Relaxed surfaces of SiTeGa2 (P-4m2)

Miller indices refer to the conventional cell with roughly a = 4.2 Å, c = 5.9 Å. A slab's termination, or an adsorbate's site, needn't be the most stable one. Unless it was free, the lattice is the bulk crystal's, which may come from another functional.

A (001) slab (12 Ga, 6 Si and 6 Te atoms), relaxed in r2SCAN with the first 8 atoms held:
24
Lattice="4.1807 0 0 0 8.3614 0 0 0 30.1871" pbc="T T F"
Te 2.09 2.09 13.02
Te 2.09 6.271 13.02
Ga 0 2.09 14.765
Ga 0 6.271 14.765
Si 0 0 15.966
Si 0 4.181 15.966
Ga 2.09 0 17.167
Ga 2.09 4.181 17.167
Te 2.09 1.414 7.157
Te 2.09 6.944 7.154
Ga 0 1.941 8.866
Ga 0 6.42 8.865
Si 0 4.18 9.893
Si 0 -0.001 10.251
Ga 2.09 4.181 11.165
Ga 2.09 0 11.368
Te 2.09 2.09 18.882
Te 2.09 6.272 18.938
Ga 0 2.087 20.645
Ga 0 6.271 20.706
Si 0 4.203 21.916
Si 0 8.335 21.92
Ga 2.09 0.835 22.703
Ga 2.09 3.344 22.702

A (001) slab (12 Ga, 6 Si and 6 Te atoms), relaxed in r2SCAN:
24
Lattice="5.9124 0 0 0 5.9124 0 0 0 31.9314" pbc="T T F"
Te 2.956 0 7.023
Ga 4.177 1.221 8.936
Ga 1.735 4.691 8.936
Si 0 0 10.061
Si 2.956 2.956 10.061
Ga 1.461 1.495 11.27
Ga 4.451 4.417 11.27
Te 2.956 0 13.022
Te 0 2.956 13.02
Ga 4.427 1.471 14.763
Ga 1.486 4.442 14.763
Si 0 0 15.966
Si 2.956 2.956 15.966
Ga 1.471 1.486 17.168
Ga 4.442 4.427 17.168
Te 2.956 0 18.911
Te 0 2.956 18.91
Ga 4.417 1.461 20.661
Ga 1.495 4.451 20.661
Si 0 0 21.871
Si 2.956 2.956 21.871
Ga 1.221 1.735 22.995
Ga 4.691 4.177 22.995
Te 0 2.956 24.908

A (112) slab (14 Ga, 7 Si and 7 Te atoms), relaxed in r2SCAN:
28
Lattice="5.9124 0 0 0 8.3459 0 0 0 27.1637" pbc="T T F"
Si 3.118 6.123 6.971
Te 2.999 2.114 7.177
Ga 2.006 8.069 7.744
Ga 1.67 4.423 7.866
Ga 4.338 6.02 9.078
Si 5.812 4.148 9.435
Te 5.814 8.319 9.395
Ga 4.319 2.263 9.545
Ga 1.403 3.976 11.327
Si 2.866 2.056 11.47
Te 2.9 6.244 11.478
Ga 1.39 0.154 11.702
Ga 4.335 1.86 13.376
Te 5.819 4.142 13.582
Si 5.813 8.315 13.582
Ga 4.335 6.424 13.787
Ga 1.39 8.13 15.462
Te 2.9 2.04 15.685
Si 2.866 6.228 15.693
Ga 1.403 4.308 15.837
Ga 4.319 6.021 17.618
Si 5.812 4.136 17.728
Te 5.814 8.311 17.768
Ga 4.338 2.264 18.086
Ga 1.67 3.861 19.298
Ga 2.006 0.214 19.42
Te 2.999 6.17 19.986
Si 3.118 2.16 20.192

A (101) slab (20 Ga, 10 Si and 10 Te atoms), relaxed in r2SCAN with the first 20 atoms held:
40
Lattice="7.2233 0 0 0 8.3614 0 0 0 31.3065" pbc="T T F"
Si 7.187 0 12.939
Te 3.576 2.09 12.939
Si 7.187 4.181 12.939
Te 3.576 6.271 12.939
Ga 0.943 2.09 13.634
Ga 0.943 6.271 13.634
Ga 4.998 0 13.949
Ga 4.998 4.181 13.949
Si 4.768 0 16.348
Te 1.156 2.09 16.348
Si 4.768 4.181 16.348
Te 1.156 6.271 16.348
Ga 5.747 2.09 17.043
Ga 5.747 6.271 17.043
Ga 2.578 0 17.358
Ga 2.578 4.181 17.358
Si 2.348 0 19.758
Te 5.96 2.09 19.758
Si 2.348 4.181 19.758
Te 5.96 6.271 19.758
Ga 0.575 0 7.469
Te 6.151 2.073 9.347
Te 6.151 6.288 9.347
Si 2.396 0 9.366
Ga 3.535 1.981 10.11
Si 2.519 4.181 10.091
Ga 3.535 6.381 10.11
Ga 0.139 4.181 10.537
Ga 0.276 0 10.583
Ga 3.323 2.086 20.486
Ga 3.323 6.275 20.486
Ga 0.148 4.181 20.704
Ga 0.186 0 20.852
Si 6.823 0 23.228
Te 3.6 1.912 23.244
Si 7.209 4.181 23.156
Te 3.6 6.45 23.244
Ga 0.921 1.975 23.342
Ga 4.842 4.181 23.289
Ga 0.921 6.387 23.342

A (113) slab (28 Ga, 14 Si and 14 Te atoms), relaxed in r2SCAN with the first 22 atoms held:
56
Lattice="11.0494 0 0 -3.1637 11.3938 0 0 0 25.7091" pbc="T T F"
Ga 7.222 0.471 11.036
Ga 5.64 6.168 11.036
Si 7.862 5.251 11.219
Si 6.28 10.948 11.219
Ga -0.174 1.486 11.402
Ga -1.756 7.183 11.402
Te 2.338 0.649 12.037
Te 0.756 6.346 12.037
Ga 4.058 2.661 12.672
Ga 2.477 8.358 12.672
Si 6.28 1.744 12.855
Si 4.699 7.441 12.855
Ga 7.712 3.675 13.037
Ga 6.13 9.372 13.037
Te 10.223 2.839 13.672
Te 8.641 8.536 13.672
Ga 0.895 4.851 14.308
Ga -0.687 10.547 14.308
Si 3.117 3.933 14.49
Si 1.535 9.63 14.49
Ga 6.13 0.168 14.673
Ga 4.548 5.865 14.673
Te 7.071 11.086 7.007
Si 3.137 0.611 7.597
Si 1.585 6.315 7.59
Ga 0.89 1.338 8.045
Ga -0.227 7.581 8.358
Te 7.13 1.81 8.627
Te 5.577 7.518 8.652
Ga 2.987 7.865 8.718
Ga 4.506 2.138 8.767
Ga 7.039 9.76 9.244
Si -0.029 3.025 9.511
Si -1.769 8.808 9.623
Ga -0.239 10.712 9.631
Ga 8.718 3.666 9.657
Ga 1.339 5.014 9.682
Te 3.872 4.181 10.407
Te 2.314 9.856 10.376
Te 7.093 5.08 15.283
Te 5.489 10.736 15.352
Ga 10.391 1.378 16.033
Ga 3.192 2.135 16.055
Si 0.074 6.257 16.082
Ga 8.843 7.114 16.064
Si 1.547 0.396 16.201
Ga 1.516 8.214 16.459
Ga 7.542 3.037 16.938
Ga 5.997 8.643 16.996
Te 5.518 1.359 17.102
Te 3.907 7.043 17.052
Ga -0.621 4.41 17.343
Ga -1.522 9.872 17.661
Si 9.51 2.404 18.111
Si 7.996 8.072 18.117
Te 0.816 9.409 18.667
